Relaxed structures from a DFT study of the aqueous half-reaction [CrO2Cl(OH)] + 2 H2O + 3 H⁺ + 3 e⁻ ⇌ [CrCl(OH)2(H2O)3]

They can include metastable forms and fragments. Learned potentials proposed many of the starting structures.

A dissolved species (1 Cl, 1 Cr, 8 H and 5 O atoms, quartet), relaxed in B3LYP-D4 in a continuum of water:
15
pbc="F F F"
Cr 0.095 -0.086 0.033
Cl 1.559 -0.668 -1.767
O -1.48 -0.885 -1.05
O 1.671 0.888 0.961
O 0.395 -1.693 0.988
O -0.269 1.755 -0.967
O -1.108 0.57 1.343
H -0.145 1.738 -1.93
H -2.205 -1.212 -0.49
H 2.542 0.481 0.82
H -1.24 -0.062 2.065
H 1.02 -2.264 0.516
H -1.161 2.113 -0.82
H -1.234 -1.627 -1.628
H 1.56 0.951 1.925

A dissolved species (1 Cl, 1 Cr, 8 H and 5 O atoms, quartet), relaxed in B3LYP-D4 in a continuum of water:
15
pbc="F F F"
Cr -0.124 -0.014 -0.071
Cl -1.067 -2.155 -0.567
O -1.785 0.889 -0.16
O 0.82 1.583 0.332
O 0.259 0.253 -2.09
O 1.779 -0.959 0.021
O -0.32 -0.421 1.951
H 1.775 -1.877 0.338
H -2.501 0.272 -0.375
H -0.275 0.383 2.497
H -0.402 -0.135 -2.687
H 0.232 2.351 0.374
H -1.144 -0.869 2.206
H 2.427 -0.491 0.574
H 0.327 1.19 -2.342

A dissolved species (1 Cl, 1 Cr, 8 H and 5 O atoms, quartet), relaxed in B3LYP-D4 in a continuum of water:
15
pbc="F F F"
Cr 0.184 0.011 0.397
Cl 2.284 -0.073 1.45
O -0.165 1.787 0.954
O -1.515 0.189 -0.827
O 1.212 0.653 -1.366
O 0.408 -1.919 -0.456
O -0.804 -0.867 1.749
H -0.994 -0.283 2.498
H -0.217 -2.58 -0.114
H -1.953 1.05 -0.717
H 0.772 1.375 -1.844
H 0.532 2.13 1.531
H 0.346 -1.97 -1.424
H -2.202 -0.475 -0.65
H 2.112 0.971 -1.182

A dissolved species (1 Cl, 1 Cr, 8 H and 5 O atoms, quartet), relaxed in B3LYP-D4 in a continuum of water:
15
pbc="F F F"
Cr 0.29 -0.067 0.122
Cl 1.506 0.335 -1.9
O -0.87 -0.356 1.592
O 1.842 -0.239 1.192
O -1.491 0.073 -1.025
O 0.293 -2.097 -0.31
O 0.216 1.982 0.436
H -0.586 2.286 0.895
H -0.384 -0.513 2.416
H -1.43 0.588 -1.846
H 2.643 -0.09 0.668
H -0.542 -2.543 -0.09
H 0.291 2.526 -0.367
H 0.477 -2.314 -1.24
H -2.256 0.429 -0.542

A dissolved species with 12 outer waters (1 Cl, 1 Cr, 32 H and 17 O atoms, quartet), relaxed in B3LYP-D4 in a continuum of water:
51
pbc="F F F"
Cr -0.11 -0.923 -0.383
Cl 1.278 -1.466 -2.276
O -1.495 -2.267 -1.046
O 1.28 0.471 0.197
O 0.732 -2.286 0.703
O -1.065 0.507 -1.513
O -1.266 -0.425 1.111
H -0.55 1.002 -2.198
H -2.443 -1.95 -1.07
H 2.231 0.148 0.244
H -1.316 -1.178 1.72
H 0.907 -1.94 1.603
H -1.594 1.211 -1.04
H -1.477 -3.1 -0.51
H 1.048 0.82 1.099
O -2.506 2.454 -0.376
H -1.904 2.931 0.239
H -3.08 1.891 0.189
O -3.747 0.366 0.895
H -4.196 0.296 1.751
H -2.801 0.041 1.039
O 2.708 1.035 -3.527
H 2.39 0.228 -3.063
H 3.292 1.473 -2.889
O 1.263 3.112 -0.808
H 0.828 3.033 -1.682
H 1.357 2.177 -0.525
O -4.016 -1.389 -1.164
H -4.08 -0.772 -0.392
H -4.666 -2.087 -0.991
O 3.233 -3.022 0.247
H 2.26 -2.797 0.365
H 3.48 -3.499 1.053
O 0.154 1.321 2.5
H -0.071 2.23 2.203
H -0.528 0.731 2.068
O -0.523 3.668 1.152
H 0.15 3.599 0.423
H -0.538 4.598 1.422
O 3.784 -0.366 0.269
H 4.229 -0.119 1.094
H 3.701 -1.356 0.301
O 0.242 2.156 -3.245
H -0.183 2.452 -4.064
H 1.138 1.818 -3.496
O 1.45 -1.139 3.268
H 1.148 -0.217 3.154
H 2.416 -1.087 3.203
O -0.89 -4.351 0.586
H -0.211 -3.633 0.773
H -1.437 -4.401 1.384
